Relaxed structures from a DFT study of the coincidence interface of Cu(111) with Al-terminated α-Al2O3(0001)

They can include metastable forms and reference structures, such as a clean host or a free molecule. Learned potentials proposed many of the starting structures, and made any amorphous part.

A slab (Al32Cu53O48), relaxed in r2SCAN with the first 133 atoms held:
133
Lattice="8.8491 2.1896 0 -6.3208 6.5688 0 0 0 29.1444" pbc="T T F"
Cu 0.39 4.572 6.632
Cu -0.88 6.756 6.614
Cu -0.865 2.374 6.635
Cu 1.654 2.381 6.637
Cu 4.184 2.378 6.602
Cu 6.718 2.376 6.641
Cu -2.134 4.558 6.629
Cu 2.916 4.573 6.62
Cu 5.453 4.565 6.614
Cu -3.407 6.753 6.626
Cu 1.656 6.762 6.636
Cu 4.186 6.757 6.645
Cu 0.398 0.187 6.655
Cu 2.922 1.65 8.643
Cu 4.184 3.839 8.641
Cu 0.399 1.643 8.697
Cu 5.448 1.645 8.657
Cu -3.395 3.832 8.677
Cu -0.86 3.83 8.679
Cu 1.647 3.845 8.674
Cu 6.719 3.838 8.657
Cu -4.658 6.023 8.71
Cu -2.149 6.007 8.654
Cu 0.374 6.048 8.664
Cu 2.916 6.035 8.665
Cu 1.661 8.213 8.705
Cu -0.89 0.94 10.735
Cu 1.689 0.936 10.744
Cu -2.111 3.09 10.728
Cu 2.92 3.108 10.684
Cu 5.462 3.119 10.689
Cu -0.883 5.28 10.709
Cu 1.617 5.344 10.688
Cu 4.174 5.307 10.698
Cu -2.141 7.444 10.658
Cu 0.389 3.075 10.77
Cu -3.399 5.27 10.777
Cu 0.389 7.519 10.767
Cu 2.931 7.477 10.78
Cu 4.236 2.261 12.636
Cu 2.817 4.637 12.644
Cu 0.386 0.28 12.705
Cu 0.377 4.55 12.73
Cu 5.441 4.59 12.726
Cu -0.873 6.72 12.744
Cu 6.749 2.45 12.845
Cu -2.094 4.471 12.798
Cu -3.378 6.732 12.824
Cu 1.692 2.418 12.85
Cu 1.659 6.826 12.879
Cu 4.199 6.765 12.888
Cu -0.646 2.493 14.018
Cu 3.935 3.692 14.419
Al -3.096 3.379 15.132
Al 1.323 4.451 15.127
Al -1.8 7.638 15.128
Al -6.217 6.54 15.154
O -0.991 1.213 15.691
O 0.865 2.893 15.717
O -1.504 3.635 15.716
O -4.203 4.499 15.745
O -2.307 6.142 15.747
O 2.116 7.224 15.738
O -0.264 8.062 15.739
O 3.477 2.296 15.794
O 5.285 4.044 15.83
O 2.889 4.711 15.811
O 0.245 5.589 15.761
O -4.681 6.959 15.755
Al 1.972 1.852 16.685
Al 6.41 2.941 16.688
Al -1.189 5.138 16.687
Al 3.231 6.239 16.712
Al -3.719 5.873 16.923
Al 0.7 6.96 16.918
Al -0.546 2.585 16.978
Al 3.875 3.676 17.095
O 2.955 0.828 17.95
O 0.588 1.522 17.947
O 7.388 1.921 17.931
O 6.805 4.31 17.944
O -2.571 4.795 17.937
O 5.03 2.611 17.986
O 2.361 3.212 17.973
O -0.209 4.102 17.953
O 4.215 5.21 17.992
O -5.204 5.409 17.957
O 1.853 5.899 17.956
O -0.782 6.501 17.956
Al 0.08 0.025 18.84
Al -3.073 3.319 18.857
Al 1.332 4.418 18.858
Al -1.819 7.678 18.853
Al 1.973 1.849 19.278
Al 6.403 2.942 19.279
Al -1.188 5.141 19.267
Al 3.238 6.238 19.285
O 1.464 0.366 20.178
O -0.906 1.06 20.174
O 5.892 1.458 20.184
O 3.516 2.154 20.183
O 0.941 3.036 20.183
O -1.695 3.653 20.176
O 5.372 4.132 20.183
O -4.067 4.347 20.188
O 2.727 4.748 20.187
O 0.352 5.437 20.182
O -2.219 6.32 20.179
O 2.203 7.419 20.18
Al -0.554 2.583 21.199
Al 3.871 3.678 21.204
Al -3.714 5.867 21.202
Al 0.709 6.961 21.203
Al 0.078 0.028 21.432
Al 4.504 1.123 21.437
Al -3.083 3.314 21.439
Al 1.342 4.406 21.44
O 0.375 1.494 22.385
O -1.96 2.322 22.386
O 4.801 2.589 22.39
O 2.463 3.416 22.392
O -0.077 3.931 22.39
O -2.784 4.779 22.391
O 4.349 5.027 22.392
O -5.123 5.607 22.387
O 1.639 5.873 22.39
O -0.698 6.701 22.39
O -3.237 7.216 22.388
O 1.188 8.312 22.387
Al 1.973 1.852 22.655
Al 6.4 2.948 22.655
Al -1.186 5.137 22.658
Al 3.238 6.232 22.656

A slab (Al32Cu53O48), relaxed in r2SCAN with the first 133 atoms held:
133
Lattice="8.8491 2.1896 0 -6.3208 6.5688 0 0 0 29.1444" pbc="T T F"
Cu -0.007 4.402 6.697
Cu -1.281 6.587 6.697
Cu -0.01 0.017 6.728
Cu -1.268 2.202 6.707
Cu 1.251 2.207 6.716
Cu 3.78 2.204 6.689
Cu 6.311 2.205 6.716
Cu -2.536 4.39 6.697
Cu 2.516 4.4 6.689
Cu 5.05 4.396 6.689
Cu -3.81 6.582 6.707
Cu 1.254 6.594 6.707
Cu 3.784 6.588 6.716
Cu 2.516 1.474 8.729
Cu 5.044 1.47 8.747
Cu -1.254 3.665 8.735
Cu 1.248 3.672 8.747
Cu 3.782 3.667 8.717
Cu 6.314 3.666 8.729
Cu -2.551 5.84 8.735
Cu -0.019 5.875 8.735
Cu 2.516 5.86 8.729
Cu 5.054 5.858 8.747
Cu -0.01 1.475 8.782
Cu -5.069 5.857 8.782
Cu 1.256 8.047 8.782
Cu 1.281 0.77 10.831
Cu -2.497 2.94 10.764
Cu 0.006 2.923 10.847
Cu 2.517 2.929 10.765
Cu 5.054 2.94 10.765
Cu 7.542 2.949 10.831
Cu -3.823 5.119 10.847
Cu -1.275 5.126 10.766
Cu 3.776 5.131 10.765
Cu 1.231 5.16 10.764
Cu -2.557 7.279 10.764
Cu -0.006 7.336 10.847
Cu 2.524 7.281 10.831
Cu -0.01 0.017 12.748
Cu 3.801 2.129 12.736
Cu 2.441 4.419 12.736
Cu 5.104 4.452 12.736
Cu -2.511 4.381 12.813
Cu -0.011 4.428 12.813
Cu -1.302 6.569 12.813
Cu -1.256 2.196 12.962
Cu 1.26 2.227 12.98
Cu 6.29 2.202 12.98
Cu -3.821 6.575 12.962
Cu 1.253 6.608 12.962
Cu 3.797 6.571 12.98
Cu 3.782 3.667 14.487
Al -0.01 0.017 15.247
Al -3.135 3.34 15.211
Al 1.203 4.409 15.211
Al -1.892 7.631 15.211
O -1.109 1.206 15.775
O 5.976 1.489 15.771
O 0.799 2.856 15.771
O -1.583 3.655 15.794
O -4.278 4.465 15.771
O 0.154 5.595 15.794
O -2.395 6.13 15.794
O -4.752 6.943 15.775
O 2.038 7.23 15.775
O 3.387 2.284 15.861
O 5.177 4.016 15.861
O 2.782 4.7 15.861
Al 1.878 1.835 16.745
Al 6.321 2.934 16.745
Al -1.275 5.126 16.743
Al 3.148 6.231 16.745
Al -0.639 2.573 16.965
Al -3.804 5.853 16.965
Al 0.619 6.954 16.965
Al 3.782 3.667 17.156
O 2.867 0.812 17.993
O 0.497 1.509 17.988
O 7.293 1.901 17.988
O 4.94 2.597 18.032
O 2.277 3.199 18.032
O -0.293 4.09 17.996
O 6.712 4.302 17.993
O -2.663 4.794 17.996
O 4.129 5.204 18.032
O 1.767 5.886 17.993
O -0.868 6.495 17.996
O 3.556 7.59 17.988
Al -0.01 0.017 18.883
Al 4.413 1.096 18.903
Al -3.156 3.308 18.903
Al 1.241 4.406 18.903
Al 1.881 1.839 19.327
Al 6.316 2.934 19.327
Al -1.275 5.126 19.314
Al 3.15 6.227 19.327
O 1.376 0.353 20.221
O -0.994 1.05 20.221
O 5.803 1.449 20.232
O 3.426 2.141 20.23
O 0.851 3.026 20.232
O -1.783 3.643 20.226
O 5.281 4.121 20.23
O -4.157 4.336 20.232
O 2.639 4.738 20.23
O 0.265 5.428 20.226
O -2.305 6.309 20.226
O 2.115 7.407 20.221
Al -0.643 2.572 21.247
Al -3.802 5.856 21.247
Al 0.621 6.951 21.247
Al 3.782 3.667 21.25
Al -0.01 0.017 21.476
Al 4.415 1.113 21.486
Al -3.172 3.303 21.486
Al 1.254 4.395 21.486
O 0.287 1.482 22.431
O -2.049 2.311 22.434
O 4.712 2.578 22.438
O 2.375 3.406 22.438
O -0.165 3.921 22.437
O -2.873 4.768 22.437
O 4.26 5.016 22.438
O -5.212 5.596 22.431
O 1.551 5.863 22.434
O -0.786 6.69 22.437
O -3.326 7.205 22.434
O 1.101 8.301 22.431
Al 1.885 1.841 22.701
Al 6.311 2.936 22.701
Al -1.275 5.126 22.704
Al 3.15 6.222 22.701

A slab (Al32Cu54O48), relaxed in r2SCAN with the first 134 atoms held:
134
Lattice="8.8491 2.1896 0 -6.3208 6.5688 0 0 0 29.1444" pbc="T T F"
Cu -0.589 4.648 6.431
Cu -1.853 6.822 6.409
Cu -1.861 2.449 6.4
Cu 3.2 2.442 6.404
Cu 5.733 2.44 6.42
Cu 0.662 2.456 6.422
Cu 8.248 2.453 6.438
Cu -3.123 4.631 6.384
Cu 1.932 4.64 6.425
Cu 4.46 4.633 6.389
Cu -4.394 6.825 6.401
Cu 0.672 6.832 6.444
Cu 3.189 6.826 6.422
Cu 1.928 1.718 8.417
Cu -1.849 3.915 8.436
Cu 3.197 3.905 8.447
Cu 5.726 3.897 8.431
Cu -3.121 6.08 8.423
Cu 4.46 6.088 8.421
Cu -0.617 1.737 8.468
Cu 4.474 1.706 8.452
Cu 0.667 3.917 8.489
Cu -5.658 6.098 8.469
Cu -0.583 6.109 8.489
Cu 1.932 6.098 8.482
Cu 0.673 8.287 8.507
Cu 3.188 0.962 10.437
Cu 5.755 5.36 10.433
Cu 0.637 1.028 10.468
Cu 1.933 3.163 10.499
Cu 4.466 3.167 10.48
Cu 6.959 3.172 10.549
Cu -4.381 5.338 10.476
Cu -1.832 5.373 10.502
Cu 3.204 5.378 10.511
Cu -0.597 3.197 10.558
Cu 0.685 5.376 10.577
Cu 1.945 7.542 10.565
Cu -0.595 7.558 10.595
Cu 4.554 4.692 12.449
Cu -4.482 6.869 12.414
Cu 3.193 2.366 12.462
Cu -3.048 4.564 12.484
Cu -1.837 2.431 12.602
Cu 0.672 2.477 12.643
Cu 8.233 2.457 12.552
Cu -0.536 4.648 12.65
Cu 2.006 4.61 12.607
Cu -1.927 6.792 12.608
Cu 5.661 2.427 12.702
Cu 0.679 6.827 12.679
Cu 3.242 6.873 12.672
Cu 3.736 3.652 14.326
Cu -3.712 5.842 14.321
Al 8.814 2.207 15.101
Al -3.072 3.273 15.065
Al 1.214 4.402 15.101
Al -1.802 7.66 15.089
O -1.077 1.204 15.72
O 3.409 2.261 15.745
O 0.827 2.853 15.701
O -1.565 3.661 15.727
O 5.199 3.984 15.743
O -4.17 4.448 15.734
O 0.179 5.591 15.719
O -4.754 6.89 15.722
O 2.096 7.235 15.713
O -0.292 8.044 15.732
O 2.808 4.701 15.758
O -2.372 6.184 15.782
Al 1.913 1.834 16.655
Al 6.352 2.933 16.675
Al -1.23 5.113 16.684
Al 3.183 6.218 16.661
Al -0.604 2.566 16.885
Al 0.663 6.948 16.893
Al 3.816 3.658 17.038
Al -3.766 5.847 17.037
O 2.902 0.817 17.94
O 0.541 1.495 17.911
O 7.325 1.894 17.933
O 2.319 3.192 17.945
O -0.258 4.08 17.93
O 6.746 4.296 17.923
O 4.169 5.197 17.939
O 1.806 5.878 17.92
O -0.835 6.484 17.931
O 3.587 7.574 17.943
O 4.967 2.597 17.953
O -2.617 4.786 17.958
Al 0.017 0.016 18.821
Al -3.124 3.288 18.838
Al 1.281 4.395 18.822
Al -1.861 7.668 18.838
Al 1.917 1.837 19.255
Al 6.353 2.927 19.253
Al -1.233 5.117 19.257
Al 3.181 6.216 19.257
O -0.958 1.044 20.156
O 5.838 1.445 20.164
O 3.463 2.135 20.162
O 0.887 3.02 20.158
O -1.746 3.633 20.164
O 5.318 4.113 20.16
O -4.122 4.325 20.163
O 2.677 4.726 20.155
O 0.306 5.422 20.158
O -2.268 6.303 20.162
O -4.909 6.917 20.154
O 2.152 7.399 20.159
Al -0.606 2.565 21.18
Al 3.819 3.659 21.18
Al -3.767 5.849 21.18
Al 0.658 6.944 21.18
Al 0.026 0.01 21.411
Al 4.45 1.105 21.42
Al -3.134 3.295 21.419
Al 1.291 4.388 21.412
O 0.324 1.475 22.364
O -2.013 2.303 22.369
O 4.748 2.571 22.371
O 2.411 3.399 22.366
O -0.127 3.915 22.367
O -2.837 4.761 22.371
O 4.296 5.008 22.368
O -5.175 5.589 22.366
O 1.589 5.855 22.365
O -0.749 6.682 22.369
O -3.29 7.198 22.369
O 1.137 8.294 22.366
Al 1.922 1.835 22.633
Al 6.347 2.929 22.635
Al -1.237 5.119 22.636
Al 3.186 6.214 22.632

A slab (Al32Cu54O48), relaxed in r2SCAN with the first 134 atoms held:
134
Lattice="8.8491 2.1896 0 -6.3208 6.5688 0 0 0 29.1444" pbc="T T F"
Cu -0.872 4.664 6.42
Cu -2.14 6.84 6.405
Cu -2.144 2.466 6.397
Cu 0.38 2.473 6.425
Cu 2.912 2.459 6.408
Cu 5.445 2.456 6.413
Cu 7.964 2.472 6.44
Cu -3.407 4.651 6.379
Cu 1.647 4.66 6.419
Cu 4.175 4.652 6.384
Cu -4.679 6.843 6.406
Cu 0.386 6.85 6.432
Cu 2.904 6.847 6.417
Cu 1.644 1.733 8.43
Cu -2.13 3.932 8.425
Cu 2.911 3.924 8.443
Cu 5.44 3.912 8.422
Cu -3.407 6.1 8.428
Cu 4.175 6.111 8.408
Cu 4.184 1.72 8.452
Cu 6.709 1.736 8.495
Cu -0.895 1.752 8.474
Cu 0.385 3.936 8.483
Cu -0.867 6.125 8.474
Cu 1.643 6.121 8.476
Cu 2.906 8.306 8.477
Cu 5.469 5.381 10.408
Cu 0.363 1.037 10.494
Cu 2.901 0.979 10.464
Cu 1.649 3.181 10.498
Cu 4.176 3.18 10.472
Cu 6.682 3.19 10.54
Cu -4.666 5.357 10.484
Cu -2.111 5.394 10.489
Cu 2.916 5.405 10.489
Cu -0.879 3.216 10.552
Cu 0.396 5.391 10.573
Cu -0.872 7.574 10.572
Cu 1.658 7.567 10.568
Cu 4.257 4.723 12.407
Cu 2.894 2.403 12.489
Cu -3.323 4.583 12.46
Cu -4.761 6.861 12.475
Cu -2.134 2.452 12.578
Cu 0.386 2.487 12.638
Cu 7.951 2.478 12.57
Cu 1.729 4.627 12.584
Cu -2.173 6.827 12.592
Cu 5.383 2.449 12.665
Cu -0.823 4.656 12.662
Cu 0.396 6.841 12.672
Cu 2.946 6.882 12.669
Cu 3.745 3.602 14.325
Cu -3.73 5.895 14.326
Al 8.816 2.21 15.097
Al -3.074 3.281 15.07
Al 1.214 4.403 15.109
Al -1.796 7.657 15.086
O -1.074 1.206 15.718
O 0.828 2.855 15.709
O -1.563 3.665 15.727
O 5.202 3.986 15.741
O -4.171 4.458 15.727
O 2.815 4.699 15.745
O 0.179 5.594 15.721
O -4.759 6.896 15.737
O 2.099 7.236 15.707
O -0.288 8.043 15.734
O 3.415 2.253 15.757
O -2.372 6.185 15.783
Al 1.914 1.839 16.665
Al 6.355 2.935 16.673
Al -1.229 5.116 16.687
Al 3.186 6.218 16.654
Al -0.602 2.568 16.886
Al 0.666 6.951 16.894
Al 3.819 3.66 17.037
Al -3.765 5.849 17.04
O 2.903 0.818 17.946
O 0.542 1.5 17.917
O 7.329 1.897 17.933
O 2.323 3.195 17.948
O -0.257 4.082 17.932
O 6.749 4.298 17.922
O 4.173 5.199 17.935
O 1.809 5.879 17.916
O -0.833 6.486 17.933
O 3.587 7.574 17.943
O 4.971 2.6 17.954
O -2.615 4.788 17.959
Al 0.019 0.018 18.823
Al -3.122 3.29 18.839
Al 1.283 4.397 18.823
Al -1.858 7.671 18.84
Al 1.92 1.839 19.259
Al 6.356 2.929 19.253
Al -1.23 5.12 19.258
Al 3.184 6.218 19.255
O 1.415 0.35 20.157
O -0.956 1.046 20.157
O 5.841 1.447 20.165
O 3.466 2.137 20.165
O 0.89 3.022 20.16
O -1.744 3.635 20.165
O 5.32 4.115 20.16
O -4.12 4.327 20.163
O 2.68 4.729 20.155
O 0.309 5.424 20.158
O -2.265 6.305 20.164
O 2.155 7.401 20.159
Al -0.603 2.567 21.182
Al 3.822 3.661 21.181
Al -3.764 5.851 21.182
Al 0.661 6.946 21.181
Al 0.029 0.012 21.412
Al 4.453 1.108 21.421
Al -3.131 3.297 21.42
Al 1.294 4.391 21.413
O 0.327 1.477 22.366
O -2.01 2.305 22.37
O 4.751 2.574 22.372
O 2.414 3.401 22.367
O -0.124 3.917 22.368
O -2.834 4.763 22.372
O 4.299 5.01 22.368
O -5.172 5.591 22.367
O 1.592 5.857 22.365
O -0.746 6.685 22.371
O -3.287 7.2 22.371
O 1.14 8.296 22.367
Al 1.925 1.838 22.634
Al 6.351 2.931 22.636
Al -1.235 5.121 22.637
Al 3.189 6.216 22.633

A slab (Al32Cu54O48), relaxed in r2SCAN with the first 134 atoms held:
134
Lattice="8.8491 2.1896 0 -6.3208 6.5688 0 0 0 29.1444" pbc="T T F"
Cu -0.324 4.678 6.432
Cu -1.585 6.854 6.403
Cu -1.594 2.481 6.4
Cu 0.929 2.486 6.415
Cu 3.469 2.475 6.393
Cu 6.003 2.474 6.415
Cu 8.517 2.483 6.427
Cu -2.855 4.66 6.387
Cu 2.199 4.67 6.421
Cu 4.729 4.663 6.39
Cu -4.125 6.856 6.391
Cu 0.94 6.862 6.44
Cu 3.459 6.854 6.418
Cu 4.745 1.742 8.438
Cu 2.196 1.75 8.405
Cu -1.585 3.942 8.445
Cu 3.465 3.933 8.445
Cu 5.996 3.932 8.434
Cu -2.853 6.111 8.415
Cu 4.729 6.115 8.429
Cu -0.348 1.766 8.461
Cu 0.933 3.946 8.487
Cu -5.389 6.127 8.456
Cu -0.319 6.14 8.486
Cu 2.202 6.125 8.473
Cu 0.942 8.319 8.499
Cu 3.465 0.999 10.412
Cu 0.91 1.059 10.455
Cu -2.829 3.199 10.461
Cu 2.203 3.193 10.497
Cu 4.743 3.205 10.478
Cu 7.233 3.204 10.548
Cu -4.114 5.37 10.465
Cu -1.573 5.397 10.505
Cu 3.47 5.4 10.518
Cu 2.213 7.57 10.546
Cu -0.329 3.221 10.559
Cu 0.951 5.409 10.563
Cu -0.329 7.591 10.584
Cu 3.49 2.395 12.445
Cu -4.177 6.915 12.382
Cu 8.521 2.483 12.537
Cu -2.801 4.601 12.508
Cu 4.81 4.704 12.493
Cu -1.565 2.459 12.617
Cu 0.946 2.509 12.645
Cu 2.24 4.646 12.601
Cu -0.279 4.681 12.628
Cu -1.658 6.819 12.593
Cu 3.503 6.9 12.643
Cu 5.955 2.453 12.699
Cu 0.946 6.861 12.666
Cu 3.786 3.706 14.329
Cu -3.711 5.799 14.322
Al -0.009 0.023 15.103
Al -3.036 3.275 15.066
Al 1.248 4.407 15.094
Al -1.775 7.668 15.086
O -1.048 1.212 15.72
O 3.439 2.274 15.732
O 0.86 2.858 15.696
O -1.531 3.665 15.726
O -4.137 4.444 15.747
O 0.212 5.595 15.716
O -4.724 6.891 15.718
O 2.125 7.241 15.715
O -0.263 8.051 15.729
O 5.232 3.991 15.753
O 2.837 4.711 15.762
O -2.343 6.187 15.767
Al 1.946 1.839 16.648
Al 6.384 2.937 16.678
Al -1.199 5.121 16.678
Al 3.211 6.226 16.667
Al -0.571 2.572 16.885
Al 0.693 6.953 16.89
Al 3.847 3.664 17.039
Al -3.735 5.853 17.035
O 2.935 0.824 17.934
O 0.573 1.501 17.908
O 7.356 1.899 17.932
O 2.349 3.197 17.942
O -0.226 4.086 17.928
O 6.778 4.302 17.925
O 4.198 5.201 17.943
O 1.836 5.885 17.921
O -0.805 6.49 17.926
O 3.618 7.58 17.945
O 4.998 2.602 17.953
O -2.585 4.792 17.955
Al 0.048 0.022 18.821
Al -3.093 3.294 18.838
Al 1.312 4.4 18.821
Al -1.829 7.673 18.837
Al 1.949 1.843 19.252
Al 6.383 2.933 19.254
Al -1.201 5.123 19.254
Al 3.212 6.221 19.259
O -0.927 1.05 20.155
O 3.494 2.141 20.16
O 0.919 3.025 20.156
O -1.715 3.639 20.163
O 5.349 4.118 20.161
O -4.091 4.33 20.163
O 2.708 4.732 20.156
O 0.337 5.427 20.157
O -2.237 6.308 20.159
O -4.877 6.923 20.152
O 2.183 7.405 20.159
O -0.451 8.018 20.163
Al -0.574 2.571 21.179
Al 3.85 3.664 21.18
Al -3.735 5.854 21.179
Al 0.69 6.95 21.18
Al 0.058 0.015 21.41
Al 4.482 1.111 21.418
Al -3.103 3.301 21.419
Al 1.322 4.394 21.411
O 0.356 1.481 22.363
O -1.981 2.309 22.369
O 4.779 2.576 22.37
O 2.442 3.404 22.365
O -0.096 3.92 22.366
O -2.805 4.767 22.37
O 4.327 5.014 22.369
O -5.143 5.594 22.365
O 1.62 5.86 22.364
O -0.718 6.688 22.368
O -3.258 7.203 22.367
O 1.168 8.3 22.365
Al 1.953 1.84 22.632
Al 6.379 2.935 22.635
Al -1.206 5.124 22.635
Al 3.218 6.22 22.632

A slab (Al32Cu55O48), relaxed in r2SCAN with the first 135 atoms held:
135
Lattice="8.8491 2.1896 0 -6.3208 6.5688 0 0 0 29.1444" pbc="T T F"
Cu 1.266 2.18 5.993
Cu -3.79 6.561 5.996
Cu -1.268 2.191 5.996
Cu 3.794 2.185 5.991
Cu 6.319 2.19 5.993
Cu -2.53 4.376 6.009
Cu -0.006 4.374 6.009
Cu 2.523 4.369 5.991
Cu 5.051 4.378 5.991
Cu -1.266 6.561 6.009
Cu 1.256 6.56 5.996
Cu 3.783 6.561 5.993
Cu 2.525 8.753 5.965
Cu -0.002 1.453 8.016
Cu 2.538 1.452 8.027
Cu 5.062 1.463 8.042
Cu 1.264 3.632 8.042
Cu 3.789 3.644 8.032
Cu 6.313 3.656 8.027
Cu -5.061 5.833 8.016
Cu 2.516 5.824 8.027
Cu 5.042 5.837 8.042
Cu 1.261 8.025 8.016
Cu -1.269 3.653 8.057
Cu -2.522 5.83 8.057
Cu -0.011 5.827 8.057
Cu 1.269 0.729 10.057
Cu -2.552 2.935 10.086
Cu -0.011 2.91 10.083
Cu 2.547 2.899 10.099
Cu 5.056 2.94 10.099
Cu 7.574 2.919 10.057
Cu -3.795 5.113 10.083
Cu 1.253 5.075 10.086
Cu 3.766 5.093 10.099
Cu -2.502 7.301 10.086
Cu 0.005 7.289 10.083
Cu 2.525 7.284 10.057
Cu -1.267 5.104 10.196
Cu -1.338 2.216 12.094
Cu 1.293 2.199 12.104
Cu 6.288 2.205 12.104
Cu 1.269 6.486 12.094
Cu 3.786 6.528 12.104
Cu -3.733 6.609 12.094
Cu 2.525 8.753 12.097
Cu 3.824 2.179 12.205
Cu 2.503 4.347 12.205
Cu 5.041 4.406 12.205
Cu 0.021 4.336 12.252
Cu -2.576 4.372 12.252
Cu -1.247 6.603 12.252
Cu -0.009 1.602 13.954
Cu -4.929 5.764 13.954
Cu 1.136 7.944 13.954
Al -3.166 3.299 14.685
Al 1.245 4.361 14.685
Al -1.88 7.65 14.685
O 3.4 2.232 15.455
O 0.773 2.836 15.451
O -1.651 3.612 15.474
O 5.207 4.013 15.455
O -4.251 4.47 15.451
O 2.761 4.687 15.455
O 0.217 5.517 15.474
O -2.367 6.182 15.474
O -0.324 8.005 15.451
O -1.049 1.136 15.595
O -4.813 6.899 15.595
O 2.06 7.276 15.595
Al -1.267 5.104 16.329
Al 1.97 1.865 16.369
Al 6.24 2.958 16.369
Al 3.158 6.11 16.369
Al 2.525 8.753 16.413
Al 3.789 3.644 16.561
Al -0.685 2.621 16.658
Al -3.708 5.841 16.658
Al 0.592 6.849 16.658
O 2.867 0.791 17.714
O 0.456 1.403 17.667
O 7.397 1.877 17.667
O 4.956 2.585 17.667
O 2.289 3.163 17.667
O -0.293 4.07 17.683
O 6.721 4.272 17.714
O -2.649 4.777 17.683
O 4.123 5.184 17.667
O 1.78 5.869 17.714
O -0.859 6.464 17.683
O 3.515 7.652 17.667
Al 1.257 4.36 18.551
Al 5.675 5.479 18.551
Al -1.885 7.662 18.551
Al 2.525 8.753 18.831
Al 1.928 1.817 18.991
Al 6.302 2.945 18.991
Al -1.267 5.104 18.977
Al 3.138 6.17 18.991
O 3.451 2.125 19.905
O 0.856 2.979 19.894
O -1.779 3.62 19.91
O 5.274 4.111 19.905
O 2.643 4.696 19.905
O 0.273 5.402 19.91
O -2.296 6.289 19.91
O 4.68 6.517 19.894
O -0.489 8.005 19.894
O 1.382 0.361 19.981
O 7.836 3.2 19.981
O 2.15 7.371 19.981
Al -0.636 2.558 20.944
Al 3.789 3.644 20.921
Al -3.787 5.829 20.944
Al 0.621 6.923 20.944
Al 1.261 4.373 21.146
Al 5.685 5.469 21.146
Al -1.898 7.658 21.146
Al 2.525 8.753 21.309
O -2.048 2.293 22.12
O 4.714 2.553 22.108
O 2.382 3.389 22.108
O -0.152 3.902 22.111
O -2.865 4.739 22.111
O 4.272 4.99 22.108
O 1.557 5.833 22.12
O -0.784 6.67 22.111
O -3.311 7.185 22.12
O 0.297 1.481 22.186
O -5.186 5.56 22.186
O 1.088 8.27 22.186
Al 1.91 1.828 22.398
Al 6.302 2.925 22.398
Al -1.267 5.104 22.364
Al 3.156 6.179 22.398

A slab (Al32Cu55O48), relaxed in r2SCAN with the first 135 atoms held:
135
Lattice="8.8491 2.1896 0 -6.3208 6.5688 0 0 0 29.1444" pbc="T T F"
Cu -2.526 3.652 6.099
Cu -3.792 5.835 6.125
Cu 1.274 1.446 6.098
Cu -1.256 1.452 6.074
Cu 3.786 1.453 6.099
Cu 0.004 3.645 6.057
Cu 2.528 3.648 6.057
Cu 5.056 3.653 6.074
Cu -1.276 5.831 6.098
Cu 1.263 5.832 6.057
Cu 3.797 5.847 6.098
Cu -0.006 8.019 6.074
Cu 2.534 8.019 6.099
Cu 0.013 0.718 8.137
Cu -1.247 2.922 8.112
Cu 1.274 2.91 8.096
Cu 3.779 2.925 8.112
Cu 6.321 2.915 8.074
Cu -0.008 5.1 8.096
Cu 2.529 5.115 8.096
Cu 5.058 5.119 8.137
Cu -1.276 7.288 8.137
Cu 1.263 7.277 8.112
Cu 2.532 0.718 8.179
Cu -2.536 5.106 8.179
Cu 3.799 7.3 8.179
Cu 5.04 2.205 10.122
Cu 7.577 2.16 10.122
Cu 1.265 4.375 10.104
Cu 6.347 4.38 10.122
Cu 0.026 2.189 10.157
Cu 2.514 2.167 10.204
Cu -1.272 4.397 10.204
Cu 3.777 4.395 10.157
Cu -0.009 6.541 10.157
Cu 2.553 6.561 10.204
Cu -3.786 4.37 10.275
Cu -5.063 6.562 10.275
Cu -2.526 6.572 10.275
Cu -1.257 1.386 12.119
Cu 5.114 3.686 12.119
Cu -0.063 8.053 12.119
Cu 2.461 3.644 12.167
Cu 0.033 3.704 12.167
Cu 1.3 5.777 12.167
Cu 3.778 1.524 12.324
Cu -2.461 3.624 12.324
Cu 2.477 7.977 12.324
Cu 1.191 1.431 12.378
Cu -3.792 5.835 12.355
Cu 3.851 5.783 12.378
Cu -1.248 5.911 12.378
Cu -0.69 2.556 14.051
Cu 3.818 3.592 14.051
Cu 0.667 6.977 14.051
Al -3.188 3.354 14.822
Al 1.265 4.375 14.78
Al -6.242 6.552 14.822
Al -1.945 7.598 14.822
O -1.042 1.154 15.497
O 3.383 2.266 15.54
O 0.773 2.882 15.514
O -1.62 3.595 15.54
O 5.208 3.988 15.497
O -4.271 4.463 15.512
O 2.803 4.695 15.514
O 0.218 5.547 15.514
O -2.365 6.106 15.512
O -4.74 6.935 15.512
O 2.032 7.264 15.54
O -0.372 7.983 15.497
Al 6.321 2.915 16.418
Al 1.895 1.821 16.451
Al -1.262 5.106 16.451
Al 3.162 6.197 16.451
Al -3.792 5.835 16.675
Al -0.631 2.549 16.79
Al 3.794 3.646 16.79
Al 0.631 6.93 16.79
O 2.876 0.792 17.712
O 0.516 1.492 17.728
O 7.301 1.897 17.71
O 4.95 2.576 17.71
O 2.292 3.183 17.722
O -0.281 4.081 17.722
O 6.714 4.273 17.71
O -2.644 4.771 17.712
O 4.136 5.168 17.728
O 1.784 5.86 17.722
O -0.857 6.465 17.728
O 3.562 7.562 17.712
Al -3.159 3.288 18.608
Al 1.265 4.375 18.623
Al -6.313 6.56 18.608
Al -1.903 7.655 18.608
Al 1.899 1.815 19.038
Al 6.321 2.915 19.033
Al -1.269 5.106 19.038
Al 3.165 6.204 19.038
O -0.986 1.028 19.938
O 3.44 2.124 19.939
O 0.867 3.003 19.945
O -1.772 3.617 19.939
O 5.289 4.1 19.938
O -4.145 4.312 19.943
O 2.651 4.716 19.945
O 0.276 5.405 19.945
O -2.297 6.29 19.943
O -4.934 6.901 19.943
O 2.127 7.384 19.939
O -0.509 7.997 19.938
Al -0.631 2.549 20.961
Al 3.794 3.646 20.961
Al -3.792 5.835 20.962
Al 0.632 6.929 20.961
Al 1.265 4.375 21.203
Al 5.689 5.469 21.195
Al -1.895 7.66 21.195
Al 2.528 8.754 21.195
O 0.298 1.461 22.149
O -2.039 2.289 22.147
O 4.723 2.557 22.147
O -2.861 4.745 22.148
O 4.272 4.994 22.149
O -5.2 5.573 22.148
O -0.775 6.669 22.149
O -3.314 7.185 22.148
O 1.11 8.279 22.147
O 2.387 3.383 22.151
O -0.155 3.899 22.151
O 1.563 5.842 22.151
Al 1.896 1.82 22.416
Al 6.321 2.915 22.414
Al -1.264 5.105 22.416
Al 3.162 6.199 22.416
